Relaxed structures from a DFT study of Al on Zr's site next to a vacancy of O in HfZrO4 (Pc); polar orthorhombic phase, Hf and Zr in alternate (001) planes, on the O site with 2 Hf at 2.12 to 2.24 Å and 2 Zr at 2.15 to 2.26 Å

They can include metastable forms, forms that only their symmetry keeps from distorting, and reference structures, such as a clean host or a free molecule. Many lattices were held, and may come from another functional. Learned potentials proposed many of the starting structures, and made any amorphous part.

A supercell with the defect (1 Al, 52 Hf, 207 O and 51 Zr atoms, charge -1), relaxed in r2SCAN:
311
Lattice="-5.2654 -15.1533 0.008 0.0231 5.0511 -15.2342 15.7886 0 5.0542" pbc="T T T"
O -3.816 -10.286 -13.953
O 1.445 -0.191 -13.972
O -1.187 0.186 -13.967
O -1.189 -4.858 -13.945
O 0.717 -7.931 -13.438
O -1.926 -7.216 -13.441
O 0.708 -2.883 -13.417
O -1.921 -2.176 -13.431
O 0.708 2.162 -13.423
O 3.339 2.881 -13.424
Zr -2.763 -8.897 -12.664
Zr 2.498 -8.92 -12.698
Zr -0.141 -6.254 -12.688
Zr -2.773 -3.871 -12.679
Zr 2.49 -3.865 -12.685
Zr -0.15 -1.197 -12.672
Zr 5.126 -1.184 -12.698
Zr 2.491 1.18 -12.693
Zr 5.123 3.867 -12.7
O -4.025 -10.305 -11.399
O 1.245 -10.295 -11.417
O -1.396 -9.947 -11.411
O 3.879 -9.915 -11.417
O 1.243 -5.263 -11.413
O 6.512 -5.241 -11.42
O 3.88 -4.864 -11.417
O 1.241 -0.194 -11.414
O 6.512 -0.193 -11.419
O 3.874 0.184 -11.418
O 9.145 0.189 -11.423
O 11.776 4.86 -11.426
O -1.39 -4.822 -11.332
O -3.322 -7.918 -10.856
O 1.935 -7.915 -10.878
O 7.195 -7.911 -10.871
O -0.72 -7.3 -10.947
O 4.565 -7.247 -10.873
O 1.939 -2.879 -10.856
O 7.197 -2.859 -10.873
O -0.697 -2.202 -10.851
O 4.566 -2.194 -10.871
O 9.825 -2.195 -10.887
O 1.916 2.18 -10.861
O 7.192 2.189 -10.872
O 12.454 2.19 -10.895
O 4.554 2.846 -10.867
O 9.827 2.854 -10.881
Hf 0.192 -8.929 -10.165
Hf 5.461 -8.932 -10.16
Hf 10.725 -8.93 -10.162
Hf 2.832 -6.228 -10.163
Hf 8.095 -6.225 -10.163
Hf 5.462 -3.878 -10.16
Hf 10.725 -3.878 -10.175
Hf 2.816 -1.184 -10.162
Hf 8.099 -1.175 -10.162
Hf 13.362 -1.172 -10.183
Hf 5.456 1.166 -10.161
Hf 10.727 1.168 -10.167
Hf 8.092 3.876 -10.167
Hf 13.356 3.868 -10.172
Hf -2.447 -11.287 -10.146
Hf -2.401 -6.192 -10.078
Hf 0.17 -3.942 -10.142
Hf 0.181 1.146 -10.142
O -3.823 -10.277 -8.877
O 1.441 -10.309 -8.894
O 6.708 -10.293 -8.899
O -1.192 -9.911 -8.891
O 4.073 -9.916 -8.896
O 9.338 -9.916 -8.9
O 1.475 -5.237 -8.893
O 6.712 -5.241 -8.897
O 11.972 -5.243 -8.899
O 4.086 -4.865 -8.896
O 9.343 -4.859 -8.902
O 1.432 -0.211 -8.894
O 6.708 -0.193 -8.9
O 11.976 -0.195 -8.908
O 4.07 0.187 -8.897
O 9.345 0.183 -8.898
O 0.716 -7.943 -8.375
O 11.228 -7.932 -8.35
O 8.601 -7.212 -8.352
O 11.236 -2.887 -8.373
O 11.234 2.163 -8.357
O 8.601 2.882 -8.352
O 13.861 2.879 -8.355
O 5.97 -7.94 -8.346
O -1.905 -7.202 -8.33
O 3.343 -7.219 -8.345
O 0.678 -2.946 -8.316
O 5.967 -2.888 -8.345
O 3.331 -2.163 -8.346
O 8.604 -2.166 -8.342
O 0.696 2.159 -8.343
O 5.964 2.159 -8.343
O 3.326 2.885 -8.334
Zr -0.126 -6.185 -7.707
Zr -0.144 -11.286 -7.615
Zr 5.124 -11.289 -7.618
Zr -2.763 -8.901 -7.617
Zr 2.478 -8.916 -7.625
Zr 7.761 -8.915 -7.624
Zr 5.128 -6.236 -7.618
Zr 10.395 -6.22 -7.61
Zr 2.501 -3.869 -7.62
Zr 7.767 -3.875 -7.614
Zr -0.187 -1.266 -7.594
Zr 5.124 -1.186 -7.622
Zr 10.403 -1.195 -7.61
Zr 2.475 1.166 -7.621
Zr 7.758 1.179 -7.623
Zr 13.022 1.168 -7.615
Zr 15.652 3.861 -7.634
O -1.479 -4.76 -6.565
O -4.027 -10.278 -6.328
O 1.223 -10.279 -6.336
O 6.5 -10.286 -6.342
O -1.404 -9.897 -6.331
O 3.864 -9.912 -6.339
O 9.135 -9.919 -6.346
O 1.24 -5.228 -6.342
O 6.503 -5.244 -6.335
O 11.763 -5.242 -6.312
O 3.873 -4.861 -6.337
O 9.134 -4.861 -6.332
O 1.223 -0.197 -6.342
O 6.5 -0.188 -6.343
O 11.761 -0.178 -6.342
O 3.865 0.19 -6.339
O 9.132 0.185 -6.343
O 14.389 0.171 -6.326
O 12.433 -2.817 -5.87
O -3.355 -12.961 -5.783
O -0.715 -12.29 -5.781
O -3.381 -7.861 -5.826
O 1.911 -7.904 -5.793
O 7.185 -7.904 -5.793
O 9.811 -7.259 -5.817
O -0.739 -7.199 -5.775
O 4.546 -7.244 -5.791
O 7.182 -2.855 -5.798
O 1.915 -2.849 -5.797
O 4.549 -2.195 -5.794
O 9.834 -2.199 -5.775
O 7.181 2.197 -5.798
O 12.444 2.203 -5.805
O 15.081 2.843 -5.807
O 9.814 2.857 -5.8
O -0.706 -2.158 -5.736
Hf -2.442 -6.146 -5.193
Hf -2.45 -11.275 -5.077
Hf 2.81 -11.266 -5.083
Hf 8.089 -11.275 -5.09
Hf 0.165 -8.889 -5.09
Hf 5.449 -8.926 -5.088
Hf 10.733 -8.924 -5.105
Hf 2.806 -6.217 -5.089
Hf 8.106 -6.228 -5.08
Hf 0.168 -3.877 -5.134
Hf 5.455 -3.878 -5.084
Hf 2.81 -1.17 -5.085
Hf 8.093 -1.179 -5.088
Hf 0.175 1.158 -5.084
Hf 5.45 1.173 -5.086
Hf 10.718 1.172 -5.089
Hf 10.801 -3.859 -5.023
Hf 13.362 -1.241 -5.03
O -1.222 -4.846 -3.899
O -3.827 -10.281 -3.811
O 1.427 -10.285 -3.818
O 6.703 -10.291 -3.822
O -1.201 -9.903 -3.814
O 4.064 -9.909 -3.819
O 9.344 -9.909 -3.822
O 1.416 -5.242 -3.826
O 6.726 -5.23 -3.818
O 12.255 -5.001 -3.777
O 4.066 -4.863 -3.82
O 9.42 -4.902 -3.813
O 1.43 -0.19 -3.815
O 6.7 -0.193 -3.824
O 11.972 -0.188 -3.817
O 14.594 0.127 -3.802
O 4.064 0.191 -3.819
O 9.332 0.188 -3.823
O -4.575 -12.987 -3.26
O 0.69 -12.988 -3.263
O -1.942 -12.261 -3.26
O 3.323 -12.262 -3.267
O 8.599 -12.278 -3.282
O 0.687 -7.934 -3.261
O 5.957 -7.935 -3.269
O 11.26 -7.872 -3.332
O -1.952 -7.191 -3.288
O 3.318 -7.212 -3.266
O 8.6 -7.219 -3.262
O 0.682 -2.895 -3.278
O 5.957 -2.889 -3.266
O 13.841 -2.353 -3.262
O 3.32 -2.164 -3.267
O 8.599 -2.18 -3.282
O 11.223 2.166 -3.273
O 11.254 -2.865 -3.211
Zr 10.385 -11.285 -2.551
Zr -0.173 -6.227 -2.576
Zr -2.788 -13.966 -2.533
Zr -0.151 -11.277 -2.544
Zr 5.114 -11.284 -2.545
Zr -2.771 -8.888 -2.543
Zr 2.477 -8.917 -2.541
Zr 7.751 -8.915 -2.549
Zr 5.11 -6.235 -2.542
Zr 10.414 -6.233 -2.508
Zr 2.466 -3.869 -2.548
Zr 7.755 -3.864 -2.538
Zr -0.153 -1.193 -2.538
Zr 5.11 -1.186 -2.545
Zr 10.389 -1.182 -2.543
Zr 7.747 1.185 -2.55
Zr 13.013 1.183 -2.544
Al 12.852 -3.736 -2.416
O 1.226 -10.29 -1.257
O 6.494 -10.291 -1.264
O 3.859 -9.909 -1.262
O 9.131 -9.911 -1.268
O 1.22 -5.248 -1.266
O 6.484 -5.242 -1.261
O 11.748 -5.174 -1.304
O -1.402 -4.858 -1.284
O 3.852 -4.859 -1.262
O 9.112 -4.859 -1.259
O 1.227 -0.191 -1.254
O 6.489 -0.19 -1.267
O 11.745 -0.177 -1.262
O 3.856 0.192 -1.262
O 9.114 0.198 -1.261
O 14.368 0.181 -1.263
O -1.402 -9.902 -1.25
O 12.443 -2.847 -0.772
O -3.358 -12.956 -0.71
O 1.908 -12.957 -0.716
O 7.171 -12.953 -0.717
O -0.724 -12.29 -0.717
O 4.541 -12.289 -0.716
O 9.804 -12.301 -0.73
O 1.909 -7.914 -0.707
O 7.174 -7.91 -0.718
O -0.723 -7.242 -0.727
O 4.541 -7.243 -0.716
O 9.801 -7.238 -0.725
O 1.906 -2.858 -0.717
O 7.168 -2.856 -0.726
O -0.72 -2.196 -0.702
O 4.538 -2.189 -0.714
O 9.794 -2.184 -0.719
Hf 0.171 -13.978 -0.006
Hf 5.435 -13.972 -0.002
Hf -2.457 -11.269 -0.002
Hf 2.804 -11.27 -0.003
Hf 8.076 -11.273 -0.01
Hf 0.173 -8.926 0.005
Hf 5.439 -8.931 -0.008
Hf 10.714 -8.926 -0.013
Hf 2.8 -6.223 -0.006
Hf 8.062 -6.221 -0.008
Hf 0.178 -3.887 -0.002
Hf 5.432 -3.877 -0.007
Hf 10.704 -3.865 -0.028
Hf 2.802 -1.167 0.001
Hf 8.067 -1.168 -0.011
Hf 13.319 -1.186 -0.015
O 11.95 -5.243 1.219
O -1.205 -14.964 1.267
O 1.425 -10.287 1.263
O 6.69 -10.291 1.257
O 4.058 -9.912 1.26
O 9.324 -9.911 1.251
O 6.686 -5.239 1.257
O 4.053 -4.863 1.258
O 9.32 -4.855 1.252
O 6.686 -0.189 1.255
O 11.951 -0.186 1.254
O 9.32 0.189 1.254
O 14.588 0.193 1.256
O 5.951 -12.989 1.813
O 3.321 -12.269 1.807
O 8.583 -12.264 1.805
O 5.952 -7.937 1.807
O 11.209 -7.941 1.8
O 3.316 -7.217 1.813
O 8.581 -7.213 1.803
O 5.95 -2.888 1.807
O 11.222 -2.877 1.781
O 8.583 -2.163 1.806
O 13.839 -2.162 1.809
Zr 7.747 -13.972 2.535
Zr 5.108 -11.284 2.535
Zr 10.378 -11.285 2.528
Zr 7.741 -8.918 2.533
Zr 10.375 -6.23 2.515
Zr 7.739 -3.867 2.533
Zr 12.994 -3.875 2.502
Zr 10.373 -1.182 2.528
O 11.755 -10.29 3.806
O 9.12 -9.914 3.81
O 11.753 -5.24 3.796
O 14.384 0.185 3.81
O 12.435 -7.903 4.343
O 9.802 -12.298 4.351

The perfect crystal (HfZrO4), relaxed in r2SCAN with the lattice held:
{"group": "Pc", "cell": {"a": 5.078, "b": 5.051, "c": 5.265, "beta": 90.17}, "sites": [["Hf", "2a", 0.0003, 0.2322, 0.5332], ["O", "2a", 0.2492, 0.0377, 0.2706], ["O", "2a", 0.3585, 0.4284, 0.6303], ["O", "2a", 0.7529, 0.0374, 0.2325], ["O", "2a", 0.8611, 0.4336, 0.8631], ["Zr", "2a", 0.5006, 0.2341, 0.9703]]}

A supercell with the defect (1 Al, 51 Hf, 208 O and 52 Zr atoms, charge -1), relaxed in r2SCAN:
312
Lattice="-5.2654 -15.1533 0.008 0.0231 5.0511 -15.2342 15.7886 0 5.0542" pbc="T T T"
O -3.816 -10.293 -13.963
O -1.189 -4.849 -13.971
O 1.453 -0.172 -13.976
O -1.183 0.189 -13.967
O 0.719 -2.851 -13.471
O 0.708 -7.928 -13.414
O -1.946 -7.22 -13.43
O -1.932 -2.159 -13.415
O 0.711 2.169 -13.417
O 3.348 2.895 -13.417
Zr -2.764 -8.919 -12.689
Zr -0.147 -6.218 -12.693
Zr -2.778 -3.864 -12.688
Zr -0.126 -1.193 -12.695
Zr 5.114 -1.192 -12.706
Zr 2.5 1.192 -12.693
Zr 5.142 3.89 -12.685
Zr 2.495 -8.849 -12.629
Zr 2.488 -3.912 -12.642
O 1.058 -5.061 -11.561
O -4.023 -10.294 -11.403
O 1.245 -10.23 -11.385
O -1.388 -9.905 -11.412
O 3.872 -9.917 -11.405
O 6.468 -5.225 -11.413
O -1.477 -4.87 -11.4
O 1.241 -0.176 -11.416
O 6.501 -0.189 -11.418
O 3.879 0.187 -11.413
O 9.135 0.188 -11.425
O 11.773 4.862 -11.426
O 3.736 -4.991 -11.337
O -3.354 -7.909 -10.87
O 7.18 -7.898 -10.885
O -0.729 -7.233 -10.868
O 7.178 -2.862 -10.869
O 1.905 -2.816 -10.87
O -0.721 -2.194 -10.881
O 4.539 -2.233 -10.906
O 9.819 -2.196 -10.881
O 1.93 2.198 -10.862
O 7.181 2.209 -10.886
O 12.456 2.191 -10.883
O 4.563 2.863 -10.871
O 9.821 2.855 -10.878
O 1.952 -7.752 -10.826
O 4.524 -7.257 -10.82
Hf -2.43 -11.262 -10.153
Hf 5.45 -8.927 -10.158
Hf 10.722 -8.93 -10.174
Hf -2.464 -6.226 -10.151
Hf 8.084 -6.224 -10.166
Hf 0.186 -3.89 -10.171
Hf 10.718 -3.88 -10.172
Hf 2.824 -1.174 -10.163
Hf 8.08 -1.182 -10.171
Hf 13.358 -1.174 -10.176
Hf 0.192 1.172 -10.155
Hf 5.455 1.173 -10.163
Hf 10.72 1.17 -10.174
Hf 8.091 3.881 -10.158
Hf 13.355 3.878 -10.178
Hf 0.233 -8.857 -10.141
Hf 5.413 -3.906 -10.15
Al 2.981 -6.356 -10.006
O 1.536 -5.316 -9.044
O -3.822 -10.289 -8.884
O 1.46 -10.286 -8.881
O 6.715 -10.3 -8.896
O -1.179 -9.9 -8.898
O 4.087 -9.927 -8.889
O 9.34 -9.916 -8.905
O 6.715 -5.248 -8.896
O 11.966 -5.242 -8.909
O -1.181 -4.871 -8.892
O 4.096 -4.923 -8.889
O 9.338 -4.861 -8.904
O 1.443 -0.201 -8.889
O 6.701 -0.193 -8.9
O 11.968 -0.192 -8.91
O 4.074 0.187 -8.892
O 9.335 0.189 -8.905
O 11.222 -7.943 -8.357
O 3.349 -7.238 -8.371
O 8.599 -7.219 -8.36
O 5.96 -2.897 -8.351
O 11.218 -2.885 -8.36
O 3.352 -2.197 -8.37
O 8.593 -2.161 -8.351
O 5.969 2.169 -8.351
O 11.232 2.16 -8.358
O 8.603 2.878 -8.351
O 13.866 2.885 -8.357
O 0.698 -7.962 -8.299
O 5.982 -7.95 -8.348
O -1.926 -7.217 -8.338
O 0.716 -2.93 -8.327
O 0.701 2.162 -8.336
O 3.336 2.892 -8.342
Zr -0.118 -6.232 -7.651
Zr 2.505 -3.938 -7.701
Zr -0.136 -11.272 -7.622
Zr 5.13 -11.293 -7.618
Zr -2.768 -8.916 -7.613
Zr 2.51 -8.909 -7.614
Zr 7.76 -8.923 -7.627
Zr 5.133 -6.25 -7.621
Zr 10.385 -6.238 -7.631
Zr 7.753 -3.868 -7.628
Zr -0.131 -1.206 -7.616
Zr 5.117 -1.194 -7.619
Zr 10.385 -1.181 -7.631
Zr 2.491 1.186 -7.617
Zr 7.752 1.18 -7.625
Zr 13.024 1.18 -7.636
Zr 15.656 3.868 -7.637
O 1.252 -5.25 -6.386
O 11.766 -0.187 -6.352
O 14.397 0.199 -6.351
O -4.029 -10.293 -6.325
O 1.235 -10.297 -6.329
O 6.505 -10.294 -6.339
O -1.396 -9.913 -6.334
O 3.873 -9.919 -6.334
O 9.136 -9.914 -6.344
O 6.502 -5.242 -6.337
O 11.731 -5.237 -6.346
O -1.383 -4.859 -6.34
O 3.873 -4.863 -6.344
O 9.122 -4.861 -6.345
O 1.233 -0.192 -6.337
O 6.499 -0.192 -6.342
O 3.861 0.18 -6.34
O 9.133 0.192 -6.346
O -3.348 -12.962 -5.781
O -0.717 -12.298 -5.79
O -3.346 -7.909 -5.782
O 1.925 -7.913 -5.78
O 7.179 -7.907 -5.801
O 4.546 -7.256 -5.801
O -0.708 -7.238 -5.795
O 9.806 -7.248 -5.802
O 1.923 -2.871 -5.805
O 7.18 -2.857 -5.798
O 12.43 -2.847 -5.806
O -0.715 -2.194 -5.785
O 4.555 -2.19 -5.789
O 9.808 -2.189 -5.803
O 7.183 2.188 -5.796
O 12.447 2.195 -5.807
O 9.817 2.856 -5.797
O 15.083 2.86 -5.805
Hf -2.447 -11.276 -5.075
Hf 2.811 -11.276 -5.083
Hf 8.084 -11.277 -5.088
Hf 0.184 -8.924 -5.085
Hf 5.451 -8.934 -5.084
Hf 10.713 -8.932 -5.095
Hf -2.438 -6.221 -5.082
Hf 2.824 -6.222 -5.089
Hf 8.078 -6.222 -5.088
Hf 0.202 -3.88 -5.101
Hf 5.447 -3.881 -5.087
Hf 10.706 -3.872 -5.091
Hf 2.807 -1.194 -5.088
Hf 8.078 -1.171 -5.089
Hf 13.351 -1.171 -5.102
Hf 0.182 1.17 -5.08
Hf 5.443 1.171 -5.086
Hf 10.716 1.171 -5.092
O -3.832 -10.293 -3.806
O 1.43 -10.292 -3.818
O 6.698 -10.293 -3.821
O -1.201 -9.911 -3.815
O 4.064 -9.912 -3.815
O 9.33 -9.913 -3.823
O 1.431 -5.241 -3.836
O 6.696 -5.24 -3.817
O 11.962 -5.233 -3.825
O -1.198 -4.857 -3.817
O 4.064 -4.862 -3.819
O 9.328 -4.861 -3.823
O 1.43 -0.194 -3.817
O 6.695 -0.191 -3.818
O 11.966 -0.191 -3.827
O 4.062 0.188 -3.819
O 9.329 0.19 -3.824
O 14.603 0.181 -3.831
O -4.575 -12.992 -3.255
O 0.69 -12.99 -3.267
O -1.942 -12.266 -3.259
O 3.323 -12.265 -3.267
O 8.591 -12.269 -3.273
O 0.691 -7.936 -3.269
O 5.96 -7.936 -3.274
O 11.227 -7.932 -3.283
O -1.942 -7.214 -3.263
O 3.33 -7.212 -3.272
O 8.592 -7.215 -3.27
O 0.693 -2.888 -3.27
O 5.955 -2.886 -3.267
O 11.224 -2.884 -3.27
O 3.323 -2.166 -3.263
O 8.59 -2.164 -3.276
O 13.867 -2.174 -3.289
O 11.225 2.163 -3.279
Zr 13.018 -3.869 -2.554
Zr 13.014 1.18 -2.55
Zr -2.784 -13.974 -2.535
Zr -0.151 -11.284 -2.537
Zr 5.115 -11.289 -2.544
Zr 10.38 -11.287 -2.548
Zr -2.782 -8.918 -2.531
Zr 2.48 -8.916 -2.547
Zr 7.745 -8.917 -2.544
Zr -0.153 -6.233 -2.54
Zr 5.112 -6.237 -2.536
Zr 10.379 -6.233 -2.549
Zr 2.481 -3.873 -2.54
Zr 7.744 -3.863 -2.541
Zr -0.151 -1.186 -2.537
Zr 5.112 -1.18 -2.541
Zr 10.377 -1.183 -2.544
Zr 7.745 1.186 -2.545
O 1.231 -10.287 -1.275
O 6.494 -10.294 -1.262
O -1.406 -9.915 -1.257
O 3.865 -9.905 -1.251
O 9.126 -9.911 -1.266
O 1.224 -5.238 -1.265
O 6.494 -5.238 -1.261
O 11.763 -5.24 -1.272
O -1.406 -4.857 -1.254
O 3.858 -4.866 -1.257
O 9.126 -4.862 -1.266
O 1.228 -0.192 -1.257
O 6.492 -0.189 -1.252
O 11.756 -0.187 -1.267
O 3.86 0.191 -1.259
O 9.122 0.192 -1.262
O 14.394 0.183 -1.28
O -3.359 -12.96 -0.709
O 7.179 -12.962 -0.713
O 1.907 -12.95 -0.726
O -0.721 -12.294 -0.708
O 4.548 -12.297 -0.733
O 9.809 -12.294 -0.723
O 1.911 -7.902 -0.741
O 7.175 -7.911 -0.722
O -0.728 -7.243 -0.719
O 4.549 -7.247 -0.712
O 9.809 -7.243 -0.722
O 1.911 -2.857 -0.713
O 7.176 -2.851 -0.716
O 12.444 -2.858 -0.726
O -0.72 -2.191 -0.706
O 4.541 -2.193 -0.718
O 9.806 -2.19 -0.72
Hf 0.185 -13.973 0.014
Hf 5.433 -13.974 0.005
Hf -2.458 -11.276 0.003
Hf 2.81 -11.268 -0.012
Hf 8.068 -11.27 -0.003
Hf 0.188 -8.926 -0.001
Hf 5.44 -8.941 0.008
Hf 10.708 -8.931 -0.013
Hf 2.808 -6.239 0.011
Hf 8.071 -6.226 -0.009
Hf 0.179 -3.88 0
Hf 5.441 -3.874 -0.004
Hf 10.706 -3.876 -0.014
Hf 2.813 -1.173 -0.001
Hf 8.069 -1.157 0.008
Hf 13.339 -1.169 -0.017
O 1.436 -10.292 1.226
O 11.956 -5.242 1.245
O 11.955 -0.187 1.25
O 14.587 0.189 1.242
O -1.203 -14.964 1.267
O 6.692 -10.291 1.265
O 4.064 -9.909 1.297
O 9.324 -9.912 1.254
O 6.689 -5.236 1.256
O 4.057 -4.855 1.262
O 9.323 -4.862 1.251
O 6.701 -0.17 1.285
O 9.327 0.189 1.262
O 5.937 -12.986 1.825
O 3.325 -12.28 1.768
O 8.584 -12.268 1.803
O 5.959 -7.928 1.798
O 11.215 -7.939 1.803
O 3.315 -7.221 1.811
O 8.581 -7.216 1.805
O 5.95 -2.874 1.807
O 11.216 -2.885 1.8
O 8.586 -2.17 1.806
O 13.846 -2.16 1.8
Zr 7.73 -13.965 2.53
Zr 10.369 -11.288 2.526
Zr 7.724 -8.916 2.538
Zr 10.37 -6.235 2.525
Zr 7.733 -3.867 2.531
Zr 13.006 -3.869 2.518
Zr 10.367 -1.18 2.529
Zr 5.047 -11.301 2.598
O 11.745 -10.291 3.804
O 9.104 -9.918 3.811
O 11.749 -5.242 3.804
O 14.381 0.193 3.8
O 9.799 -12.295 4.354
O 12.431 -7.911 4.353
